Relaxed point defects in InAl3Sb4 (I-42m)

Each is one defect in a periodic cell, named by the atoms that it adds and removes. Nearby atoms may have rearranged, and its site needn't be the most stable one. Unless it was free, the lattice is the bulk crystal's, which may come from another functional.

One interstitial H atom (Al18HIn6Sb24, charge +1), loosely relaxed in r2SCAN:
49
Lattice="3.1377 -9.4131 -6.2468 3.1377 9.4131 -6.2468 9.4131 -3.1377 6.2468" pbc="T T T"
Al 6.295 -3.146 -9.347
Al 9.506 -0.03 -9.229
Al 6.245 3.225 -9.238
Sb 4.754 -4.759 -7.848
Sb 7.772 -1.503 -7.822
Sb 4.772 1.5 -7.827
Al 6.302 -6.25 -6.295
In 3.136 -3.126 -6.223
In 9.404 -3.149 -6.216
Al 6.276 0.004 -6.214
Al 12.554 -0.011 -6.179
In 3.133 3.139 -6.229
In 9.418 3.146 -6.18
Al 6.267 6.279 -6.181
H 3.859 -8.747 -5.129
Sb 7.765 -4.783 -4.596
Sb 13.992 -4.825 -4.565
Sb 4.77 -1.505 -4.61
Sb 11.028 -1.509 -4.6
Sb 7.78 1.503 -4.598
Sb 4.763 4.76 -4.606
Sb 4.964 -7.592 -4.367
Al 9.42 -6.274 -3.099
Al 6.273 -3.126 -3.1
Al 12.535 -3.115 -3.092
Al 3.141 0.019 -3.133
Al 9.408 0.002 -3.095
Al 6.279 3.138 -3.105
Al 12.547 3.116 -3.121
Al 9.388 6.27 -3.115
Sb 10.876 -10.869 -1.633
Sb 10.916 -4.638 -1.591
Sb 1.681 -1.674 -1.637
Sb 7.906 -1.634 -1.595
Sb 4.649 1.62 -1.606
Sb 10.916 1.634 -1.593
Sb 7.9 4.641 -1.586
Sb 7.954 -7.879 -1.526
Sb 4.668 -4.598 -1.533
In 12.254 5.978 -0.276
Al 9.406 -3.139 0.011
In 6.271 -0.013 0.015
Al 9.376 3.101 0.012
Sb 10.935 -7.912 1.643
Sb 4.636 -1.618 1.648
Sb 10.912 -1.635 1.623
Sb 7.884 1.617 1.637
Sb 7.919 -4.627 1.654
Al 9.43 0.006 3.116

One interstitial H atom (Al18HIn6Sb24, charge -1), loosely relaxed in r2SCAN:
49
Lattice="3.1377 -9.4131 -6.2468 3.1377 9.4131 -6.2468 9.4131 -3.1377 6.2468" pbc="T T T"
Al 5.867 -3.529 -9.639
Al 9.335 -0.066 -9.3
Sb 7.614 -1.669 -8.01
Sb 4.792 1.464 -7.905
Sb 4.739 -4.733 -7.56
In 9.346 -3.096 -6.312
Al 6.31 -0.071 -6.318
In 3.183 3.088 -6.293
In 9.402 3.145 -6.211
Al 6.261 6.295 -6.222
Al 6.311 -6.283 -6.125
In 3.061 -3.067 -6.083
Sb 13.999 -4.709 -4.695
Sb 11.027 -1.501 -4.672
Sb 4.778 4.719 -4.663
Sb 4.768 -7.808 -4.597
Sb 7.805 -4.725 -4.569
Sb 4.78 -1.445 -4.574
Sb 7.758 1.474 -4.645
Al 3.14 -6.272 -3.127
Al 9.375 -6.261 -3.055
Al 6.264 -3.114 -3.086
Al 12.515 -3.133 -3.146
Al 3.138 0.03 -3.065
Al 9.422 0.01 -3.132
Al 6.281 3.135 -3.136
Al 12.513 3.141 -3.075
Sb 11.05 -10.736 -1.776
Sb 7.892 4.695 -1.663
Sb 7.859 -7.93 -1.587
Sb 4.627 -4.63 -1.59
Sb 10.911 -4.627 -1.57
Sb 1.609 -1.613 -1.579
Sb 7.906 -1.601 -1.584
Sb 10.887 1.631 -1.564
Sb 4.639 1.682 -1.573
In 12.49 -12.447 -0.06
Al 9.45 -9.453 -0.059
Al 9.4 -3.119 0.03
In 6.261 0.024 0.038
Al 9.344 3.198 -0.026
Sb 7.894 -4.622 1.649
Sb 4.63 -1.615 1.645
Sb 10.97 -1.638 1.607
Sb 7.85 1.731 1.614
Sb 10.849 -7.927 1.667
H 11.007 1.566 2.034
Al 9.827 0.433 2.852
Al 6.318 -3.05 3.168

One interstitial H atom (Al18HIn6Sb24, atomic moments summing to 0.4 μB), loosely relaxed in r2SCAN:
49
Lattice="3.1377 -9.4131 -6.2468 3.1377 9.4131 -6.2468 9.4131 -3.1377 6.2468" pbc="T T T"
Al 6.257 -3.153 -9.351
Al 9.485 -0.008 -9.243
Al 6.266 3.21 -9.241
Sb 4.751 -4.783 -7.837
Sb 7.768 -1.514 -7.838
Sb 4.765 1.492 -7.837
Al 6.339 -6.216 -6.248
In 3.135 -3.144 -6.214
In 9.434 -3.12 -6.224
Al 6.27 -0.009 -6.224
Al 12.587 -0.024 -6.19
In 9.407 3.13 -6.21
Al 6.23 6.294 -6.19
H 3.967 -8.572 -5.316
Sb 13.985 -4.838 -4.598
Sb 7.818 -4.736 -4.599
Sb 4.767 -1.509 -4.605
Sb 11.052 -1.5 -4.597
Sb 7.771 1.494 -4.603
Sb 4.746 4.753 -4.603
Sb 5.132 -7.42 -4.229
Al 9.412 -6.285 -3.095
Al 6.266 -3.142 -3.095
Al 12.54 -3.148 -3.103
Al 3.118 -0.015 -3.109
Al 9.402 -0.011 -3.099
Al 6.261 3.122 -3.105
Al 12.533 3.097 -3.135
Al 9.365 6.258 -3.142
Sb 10.846 -10.92 -1.65
Sb 10.917 -4.651 -1.584
Sb 1.627 -1.698 -1.644
Sb 7.896 -1.64 -1.589
Sb 4.626 1.616 -1.598
Sb 10.906 1.618 -1.593
Sb 7.891 4.63 -1.599
Sb 7.964 -7.904 -1.516
Sb 4.643 -4.588 -1.514
In 12.344 6.078 -0.171
Al 9.398 -3.153 0.014
In 6.251 -0.021 0.023
In 12.534 -0.02 0.022
Al 9.367 3.095 0.009
Sb 10.942 -7.935 1.649
Sb 7.899 -4.649 1.638
Sb 10.899 -1.651 1.638
Sb 4.598 -1.619 1.642
Sb 7.876 1.605 1.639
Al 9.397 -0.02 3.137
